Relaxed structures from a DFT study of Mg at the coincidence interface of Mo(110) with Al-terminated α-Al2O3(0001)

They can include metastable forms and reference structures, such as a clean host or a free molecule. Learned potentials proposed many of the starting structures, and made any amorphous part.

A periodic cell (Al32MgMo69O48), relaxed in r2SCAN with the first 27 atoms held:
150
Lattice="6.3667 5.1451 0 -5.4572 7.7176 0 0.1768 0.0924 24.0714" pbc="T T T"
O 5.239 6.445 20.442
O 1.099 3.025 20.467
O 3.167 4.872 20.519
O 0.704 5.77 20.513
O -1.648 6.896 20.548
O 0.429 8.667 20.546
O -2.083 9.647 20.523
O 0.149 11.355 20.457
O -1.373 4.248 20.568
O 2.981 7.551 20.59
O -4.165 8.044 20.561
O 2.474 10.257 20.609
Al -0.515 2.808 21.089
Al 4.003 3.462 21.083
Al -3.272 6.664 21.111
Al 1.34 7.282 21.09
Mo -1.256 5.036 23.339
Mo 3.264 7.663 23.337
Mo 2.335 2.534 23.378
Mo 1.412 5.126 23.393
Mo -4.881 7.73 23.399
Mo 2.358 10.253 23.37
Mo 4.191 5.142 23.454
Mo -2.11 7.685 23.47
Mo -0.348 10.283 23.501
Mo 0.545 7.733 23.584
Mo -0.367 2.527 23.663
Mo 1.316 1.159 1.516
Mo 3.091 3.747 1.484
Mo -2.37 3.76 1.498
Mo 0.394 3.772 1.542
Mo -3.245 6.316 1.476
Mo -0.536 6.308 1.53
Mo 2.201 6.327 1.502
Mo -1.452 8.917 1.545
Mo 1.319 8.896 1.536
Mo 0.401 11.467 1.493
Mo 4.896 6.295 1.569
Mo -1.441 5.04 3.744
Mo 1.299 5.038 3.749
Mo -0.527 10.19 3.747
Mo 2.205 10.191 3.749
Mo -0.518 2.468 3.752
Mo 2.204 2.468 3.761
Mo 4.024 5.036 3.75
Mo -5.069 7.609 3.751
Mo -2.342 7.612 3.76
Mo 0.389 7.612 3.753
Mo 3.11 7.623 3.766
Mo 1.297 1.195 5.981
Mo -2.334 3.757 5.971
Mo 0.381 3.77 5.973
Mo 3.128 3.765 5.988
Mo -3.24 6.34 5.973
Mo -0.506 6.339 5.984
Mo 2.21 6.333 5.971
Mo 4.931 6.33 5.981
Mo -1.426 8.911 5.973
Mo 1.287 8.912 5.997
Mo 0.399 11.472 5.983
Mo -0.519 2.486 8.189
Mo 2.225 2.476 8.155
Mo 4.034 5.049 8.184
Mo -1.421 5.067 8.193
Mo 1.337 5.056 8.226
Mo -5.09 7.603 8.194
Mo -2.329 7.62 8.188
Mo 0.403 7.644 8.16
Mo 3.125 7.622 8.22
Mo 2.222 10.184 8.194
Mo -0.537 10.204 8.264
Mo 1.257 1.216 10.333
Mo 2.195 6.417 10.349
Mo -2.298 3.784 10.406
Mo 0.466 3.821 10.387
Mo -3.211 6.38 10.414
Mo -0.5 6.402 10.416
Mo -1.423 8.831 10.438
Mo 0.576 11.522 10.396
Mo 4.93 6.301 10.472
Mo 1.331 8.924 10.49
Mg 3.257 3.797 10.681
Mo -0.447 2.619 12.367
Mo -1.39 5.067 12.393
Mo 2.366 10.329 12.443
Mo 2.097 1.871 12.455
Al 2.976 7.669 12.847
Al 6.046 5.071 13.138
Al 1.628 4.644 13.173
Al -0.946 8.466 13.286
O 0.447 1.532 13.942
O 2.293 6.202 13.855
O 4.419 7.607 13.937
O 1.912 8.778 13.916
O 2.445 3.252 14.032
O -0.01 4.342 13.957
O -0.24 7.009 14.009
O -2.647 8.349 14.028
O 1.612 11.561 13.976
O 4.57 4.97 14.056
O -2.322 5.563 14.076
O -0.403 9.937 14.1
Al 4.062 3.485 14.926
Al -3.26 6.802 14.965
Al 1.267 7.348 14.957
Al -0.578 2.875 15.071
Al 3.779 6.181 15.236
Al -0.857 5.672 15.299
Al 1.004 10.095 15.286
Al 1.935 1.777 15.369
O 3.176 4.675 16.136
O 0.749 5.941 16.138
O 2.743 7.509 16.149
O -4.103 7.929 16.149
O 0.886 3.04 16.191
O -1.372 4.076 16.171
O 5.294 6.617 16.183
O -1.842 6.932 16.227
O 0.489 8.519 16.19
O -1.978 9.838 16.217
O 2.555 10.479 16.183
O 0.012 11.389 16.215
Al 3.405 9.072 17.044
Al 1.614 4.587 17.054
Al 6.143 5.211 17.057
Al -1.118 8.442 17.092
Al -0.453 2.834 17.629
Al 4.095 3.465 17.557
Al -3.188 6.678 17.592
Al 1.36 7.338 17.565
O 0.408 1.419 18.342
O 0.215 4.389 18.347
O 4.756 5.019 18.329
O 2.476 3.376 18.354
O -2.344 5.294 18.402
O 2.219 5.953 18.358
O -0.256 7.211 18.383
O 4.288 7.883 18.381
O -2.526 8.226 18.38
O 2.041 8.867 18.38
O -0.52 9.772 18.372
O 1.571 11.713 18.385
Al 1.91 1.76 19.398
Al -0.794 5.644 19.413
Al 3.759 6.282 19.384
Al 1.001 10.109 19.414
Al 1.651 4.522 19.63
Al 6.165 5.147 19.637
Al -1.103 8.385 19.678
Al 3.472 9.049 19.676

A slab (Al32MgMo69O48), relaxed in r2SCAN with the first 27 atoms held:
150
Lattice="6.3667 5.1451 0 -5.4572 7.7176 0 0 0 35.6" pbc="T T F"
O 1.099 3.025 13.116
O 5.239 6.445 13.091
O 0.149 11.355 13.106
O -1.373 4.248 13.217
O 3.167 4.872 13.168
O 0.704 5.77 13.162
O -1.648 6.896 13.197
O 2.981 7.551 13.239
O -4.165 8.044 13.21
O 0.429 8.667 13.195
O -2.083 9.647 13.171
O 2.474 10.257 13.258
Al -0.515 2.808 13.738
Al 4.003 3.462 13.732
Al 1.34 7.282 13.739
Al -3.272 6.664 13.76
Mo 2.335 2.534 16.026
Mo -1.256 5.036 15.988
Mo 1.412 5.126 16.042
Mo -4.881 7.73 16.048
Mo 3.264 7.663 15.986
Mo 2.358 10.253 16.019
Mo 4.191 5.142 16.103
Mo -2.11 7.685 16.119
Mo 0.545 7.733 16.233
Mo -0.348 10.283 16.15
Mo -0.367 2.527 16.312
Al 1.684 4.624 6.51
Al 6.235 5.263 6.5
Al -1.048 8.481 6.503
Al 3.499 9.127 6.514
O 2.569 3.195 6.646
O 0.497 1.674 6.664
O 0.028 4.401 6.686
O 4.578 5.042 6.675
O -2.232 5.534 6.676
O 2.314 6.181 6.669
O -0.164 7.057 6.665
O 4.385 7.702 6.652
O -2.702 8.254 6.683
O 1.844 8.899 6.693
O -0.41 10.032 6.669
O 1.659 11.553 6.659
Al 4.071 3.538 7.547
Al -0.478 2.894 7.553
Al -3.207 6.753 7.562
Al 1.34 7.395 7.565
Al 1.954 1.799 7.813
Al -0.776 5.657 7.825
Al 3.773 6.303 7.813
Al 1.044 10.157 7.825
O 0.932 3.06 8.835
O -1.36 4.055 8.811
O 3.188 4.698 8.789
O 0.764 5.971 8.831
O 5.309 6.617 8.82
O -4.088 7.906 8.801
O 0.462 8.55 8.822
O -1.965 9.823 8.826
O 2.582 10.464 8.842
O 0.022 11.415 8.839
O -1.8 6.913 8.855
O 2.75 7.563 8.853
Al 1.613 4.587 9.694
Al 6.155 5.235 9.693
Al -1.126 8.442 9.714
Al 3.429 9.084 9.72
Al -0.458 2.836 10.157
Al 4.092 3.468 10.152
Al -3.196 6.685 10.169
Al 1.35 7.338 10.168
O 0.399 1.43 10.992
O 2.493 3.373 11.015
O 0.218 4.382 11.002
O 4.761 5.015 10.981
O 2.218 5.961 11.027
O -0.249 7.217 11.05
O 4.309 7.889 11.043
O -2.524 8.224 11.027
O -0.529 9.782 11.023
O 1.581 11.708 11.044
O -2.349 5.306 11.06
O 2.038 8.868 11.052
Al 1.915 1.78 11.989
Al -0.788 5.644 12.014
Al 3.771 6.29 11.987
Al 1.005 10.122 12.015
Al 1.652 4.527 12.254
Al 6.171 5.154 12.259
Al -1.101 8.386 12.297
Al 3.473 9.05 12.308
Mo 1.486 1.241 18.24
Mo -2.202 3.841 18.223
Mo 3.261 3.829 18.207
Mo -3.073 6.399 18.202
Mo 2.373 6.407 18.224
Mo 0.57 11.549 18.217
Mo 0.564 3.854 18.266
Mo -0.365 6.39 18.252
Mo 5.074 6.381 18.287
Mo -1.282 8.998 18.266
Mo 1.49 8.977 18.256
Mo -0.354 2.544 20.478
Mo 2.372 2.541 20.482
Mo -1.271 5.117 20.473
Mo 1.464 5.112 20.473
Mo 4.191 5.11 20.477
Mo -4.896 7.683 20.48
Mo -2.177 7.683 20.481
Mo 0.557 7.685 20.479
Mo 3.281 7.695 20.487
Mo -0.36 10.26 20.47
Mo 2.373 10.266 20.475
Mo 1.462 1.247 22.709
Mo -2.176 3.819 22.705
Mo 0.556 3.827 22.705
Mo 3.291 3.831 22.703
Mo -3.08 6.394 22.71
Mo -0.361 6.4 22.701
Mo 2.37 6.401 22.708
Mo 5.099 6.391 22.707
Mo -1.268 8.978 22.706
Mo 1.457 8.975 22.718
Mo 0.567 11.54 22.711
Mo -0.358 2.538 24.938
Mo 2.376 2.533 24.929
Mo -1.267 5.105 24.93
Mo 1.481 5.136 24.927
Mo 4.203 5.106 24.912
Mo -4.92 7.664 24.93
Mo 0.549 7.693 24.916
Mo 3.284 7.662 24.948
Mo -0.373 10.267 24.944
Mo 2.381 10.251 24.944
Mo -2.173 7.68 24.951
Mo 1.394 8.935 27.038
Mo 0.589 3.827 27.142
Mo 3.265 3.818 27.132
Mo -0.364 6.364 27.13
Mo 2.381 6.426 27.08
Mo 5.14 6.418 27.121
Mo 0.6 11.518 27.118
Mo 1.506 1.227 27.181
Mo -2.192 3.853 27.227
Mo -3.095 6.4 27.172
Mo -1.277 8.95 27.151
Mo 2.291 2.562 29.033
Mo -0.287 2.625 29.084
Mo -1.071 5.06 29.075
Mg 2.367 10.096 29.393

A slab (Al32MgMo70O48), relaxed in r2SCAN with the first 27 atoms held:
151
Lattice="6.3667 5.1451 0 -5.4572 7.7176 0 0 0 35.6" pbc="T T F"
O 1.099 3.025 13.116
O 5.239 6.445 13.091
O 0.149 11.355 13.106
O -1.373 4.248 13.217
O 3.167 4.872 13.168
O 0.704 5.77 13.162
O -1.648 6.896 13.197
O 2.981 7.551 13.239
O -4.165 8.044 13.21
O 0.429 8.667 13.195
O -2.083 9.647 13.171
O 2.474 10.257 13.258
Al -0.515 2.808 13.738
Al 4.003 3.462 13.732
Al 1.34 7.282 13.739
Al -3.272 6.664 13.76
Mo 2.335 2.534 16.026
Mo -1.256 5.036 15.988
Mo 1.412 5.126 16.042
Mo -4.881 7.73 16.048
Mo 3.264 7.663 15.986
Mo 2.358 10.253 16.019
Mo 4.191 5.142 16.103
Mo -2.11 7.685 16.119
Mo 0.545 7.733 16.233
Mo -0.348 10.283 16.15
Mo -0.367 2.527 16.312
Al 1.684 4.624 6.51
Al 6.235 5.263 6.5
Al -1.047 8.481 6.503
Al 3.499 9.127 6.514
O 2.569 3.195 6.647
O 0.497 1.674 6.664
O 0.028 4.401 6.686
O 4.578 5.042 6.675
O -2.232 5.535 6.676
O 2.314 6.181 6.669
O -0.164 7.057 6.665
O 4.385 7.702 6.652
O -2.702 8.254 6.683
O 1.844 8.899 6.693
O -0.41 10.032 6.669
O 1.659 11.553 6.659
Al 4.071 3.538 7.548
Al -0.478 2.894 7.553
Al -3.207 6.753 7.563
Al 1.34 7.395 7.566
Al 1.954 1.799 7.814
Al -0.776 5.657 7.825
Al 3.773 6.303 7.813
Al 1.044 10.157 7.826
O 0.932 3.06 8.835
O -1.36 4.055 8.811
O 3.188 4.698 8.789
O 0.764 5.971 8.832
O 5.309 6.617 8.82
O -4.087 7.906 8.801
O 0.462 8.55 8.822
O -1.965 9.823 8.826
O 2.582 10.464 8.842
O 0.022 11.415 8.839
O -1.8 6.913 8.855
O 2.75 7.563 8.853
Al 1.613 4.587 9.694
Al 6.155 5.235 9.693
Al -1.126 8.442 9.715
Al 3.429 9.084 9.72
Al -0.458 2.836 10.157
Al 4.092 3.468 10.152
Al -3.196 6.685 10.169
Al 1.35 7.337 10.168
O 0.399 1.43 10.992
O 2.493 3.373 11.015
O 0.218 4.381 11.002
O 4.761 5.015 10.982
O 2.218 5.961 11.027
O -0.249 7.217 11.05
O 4.309 7.889 11.043
O -2.524 8.224 11.027
O -0.529 9.782 11.023
O 1.581 11.708 11.044
O -2.349 5.306 11.06
O 2.038 8.868 11.052
Al 1.915 1.78 11.989
Al -0.788 5.644 12.014
Al 3.771 6.29 11.987
Al 1.005 10.122 12.015
Al 1.652 4.528 12.254
Al 6.171 5.154 12.259
Al -1.102 8.386 12.297
Al 3.473 9.05 12.308
Mo 1.484 1.244 18.243
Mo -2.203 3.845 18.226
Mo 3.259 3.832 18.205
Mo -3.077 6.401 18.201
Mo 2.37 6.41 18.224
Mo 0.567 11.55 18.218
Mo 0.561 3.856 18.263
Mo -0.367 6.393 18.253
Mo 5.07 6.383 18.287
Mo -1.285 9 18.266
Mo 1.49 8.98 18.255
Mo -0.36 2.547 20.48
Mo 2.366 2.546 20.483
Mo -1.278 5.118 20.47
Mo 1.46 5.118 20.476
Mo 4.186 5.115 20.475
Mo -4.901 7.69 20.478
Mo -2.18 7.688 20.484
Mo 0.55 7.689 20.485
Mo 3.275 7.698 20.485
Mo -0.363 10.268 20.466
Mo 2.366 10.27 20.477
Mo 1.451 1.256 22.702
Mo -2.182 3.828 22.701
Mo 0.544 3.838 22.705
Mo 3.287 3.835 22.708
Mo -3.084 6.406 22.706
Mo -0.36 6.41 22.704
Mo 2.366 6.399 22.705
Mo 5.091 6.402 22.705
Mo -1.283 8.982 22.712
Mo 1.45 8.98 22.715
Mo 0.558 11.546 22.715
Mo -0.359 2.544 24.922
Mo 2.356 2.561 24.933
Mo -1.274 5.124 24.93
Mo 1.464 5.144 24.936
Mo 4.187 5.106 24.923
Mo -4.929 7.673 24.925
Mo -2.178 7.705 24.942
Mo 0.546 7.695 24.911
Mo 3.272 7.667 24.949
Mo 2.373 10.261 24.941
Mo -0.367 10.257 24.955
Mo 1.48 1.265 27.136
Mo -2.147 3.798 27.142
Mo 3.266 3.844 27.132
Mo -0.408 6.408 27.124
Mo 2.372 6.413 27.074
Mo -1.281 8.971 27.118
Mo 1.46 8.975 27.119
Mo 0.525 11.534 27.133
Mo 0.574 3.871 27.179
Mo -3.139 6.379 27.214
Mo 5.139 6.396 27.172
Mo 2.214 2.493 29.078
Mo -0.275 2.644 29.118
Mo -1.344 5.119 29.105
Mo 2.553 10.003 29.083
Mg -4.715 7.61 29.521

A slab (Al32MgMo69O48), relaxed in r2SCAN with the first 27 atoms held:
150
Lattice="6.3667 5.1451 0 -5.4572 7.7176 0 0 0 35.6" pbc="T T F"
O 1.099 3.025 13.116
O 5.239 6.445 13.091
O 0.149 11.355 13.106
O -1.373 4.248 13.217
O 3.167 4.872 13.168
O 0.704 5.77 13.162
O -1.648 6.896 13.197
O 2.981 7.551 13.239
O -4.165 8.044 13.21
O 0.429 8.667 13.195
O -2.083 9.647 13.171
O 2.474 10.257 13.258
Al -0.515 2.808 13.738
Al 4.003 3.462 13.732
Al 1.34 7.282 13.739
Al -3.272 6.664 13.76
Mo 2.335 2.534 16.026
Mo -1.256 5.036 15.988
Mo 1.412 5.126 16.042
Mo -4.881 7.73 16.048
Mo 3.264 7.663 15.986
Mo 2.358 10.253 16.019
Mo 4.191 5.142 16.103
Mo -2.11 7.685 16.119
Mo 0.545 7.733 16.233
Mo -0.348 10.283 16.15
Mo -0.367 2.527 16.312
Al 1.684 4.624 6.51
Al 6.235 5.263 6.5
Al -1.048 8.481 6.503
Al 3.499 9.127 6.514
O 2.569 3.195 6.646
O 0.497 1.675 6.664
O 0.028 4.401 6.686
O 4.578 5.042 6.675
O -2.232 5.535 6.676
O 2.314 6.181 6.669
O -0.164 7.057 6.665
O 4.385 7.702 6.653
O -2.702 8.254 6.683
O 1.844 8.899 6.694
O -0.41 10.032 6.669
O 1.659 11.553 6.659
Al 4.071 3.538 7.548
Al -0.478 2.894 7.553
Al -3.207 6.753 7.563
Al 1.34 7.395 7.566
Al 1.954 1.799 7.814
Al -0.776 5.657 7.825
Al 3.773 6.303 7.813
Al 1.044 10.157 7.826
O 0.932 3.06 8.835
O -1.36 4.055 8.811
O 3.187 4.698 8.789
O 0.764 5.971 8.831
O 5.309 6.617 8.82
O -4.088 7.906 8.801
O 0.462 8.551 8.822
O -1.965 9.823 8.826
O 2.582 10.464 8.842
O 0.022 11.415 8.839
O -1.8 6.913 8.855
O 2.75 7.563 8.853
Al 1.613 4.587 9.694
Al 6.155 5.235 9.693
Al -1.126 8.442 9.715
Al 3.429 9.084 9.72
Al -0.458 2.836 10.157
Al 4.092 3.468 10.153
Al -3.196 6.685 10.169
Al 1.35 7.338 10.168
O 0.399 1.43 10.992
O 2.493 3.373 11.015
O 0.218 4.381 11.002
O 4.761 5.015 10.982
O 2.218 5.961 11.027
O -0.249 7.217 11.05
O 4.309 7.889 11.043
O -2.524 8.224 11.027
O -0.529 9.782 11.023
O 1.581 11.708 11.044
O -2.349 5.306 11.06
O 2.038 8.868 11.052
Al 1.915 1.78 11.989
Al -0.788 5.644 12.014
Al 3.77 6.29 11.987
Al 1.005 10.122 12.015
Al 1.652 4.528 12.254
Al 6.171 5.154 12.259
Al -1.102 8.386 12.297
Al 3.473 9.05 12.307
Mo 1.484 1.242 18.242
Mo -2.203 3.845 18.227
Mo 3.26 3.831 18.207
Mo -3.074 6.404 18.199
Mo 2.372 6.41 18.224
Mo 0.568 11.546 18.22
Mo 0.564 3.855 18.263
Mo -0.364 6.392 18.252
Mo 5.072 6.381 18.286
Mo -1.285 9.001 18.265
Mo 1.491 8.98 18.256
Mo -0.356 2.549 20.479
Mo 2.369 2.546 20.485
Mo -1.275 5.117 20.466
Mo 1.464 5.119 20.478
Mo 4.191 5.115 20.473
Mo -4.898 7.689 20.483
Mo -2.177 7.686 20.485
Mo 0.552 7.692 20.478
Mo 3.283 7.695 20.481
Mo -0.36 10.269 20.465
Mo 2.37 10.265 20.482
Mo 1.45 1.259 22.7
Mo -2.169 3.832 22.713
Mo 0.548 3.835 22.71
Mo 3.292 3.835 22.708
Mo -3.075 6.406 22.701
Mo -0.351 6.407 22.704
Mo 2.369 6.399 22.696
Mo 5.091 6.402 22.716
Mo -1.28 8.981 22.716
Mo 1.465 8.982 22.705
Mo 0.558 11.548 22.711
Mo -0.352 2.552 24.94
Mo 2.353 2.564 24.949
Mo -1.269 5.115 24.935
Mo 1.491 5.135 24.932
Mo 4.189 5.116 24.915
Mo -4.91 7.672 24.926
Mo -2.178 7.719 24.915
Mo 0.547 7.682 24.901
Mo 2.379 10.268 24.921
Mo 3.283 7.679 24.957
Mo -0.363 10.265 24.957
Mo -0.315 6.483 27.006
Mo 1.478 1.232 27.149
Mo 3.224 3.807 27.144
Mo 2.368 6.391 27.093
Mo 5.126 6.397 27.128
Mo -1.255 8.971 27.13
Mo 1.461 8.985 27.109
Mo -2.23 3.816 27.217
Mo 0.487 3.878 27.232
Mo -3.057 6.378 27.185
Mo 0.56 11.554 27.157
Mo 2.226 10.27 28.948
Mo -0.224 2.454 29.093
Mo 2.199 2.462 29.06
Mg -1.155 5.284 29.388
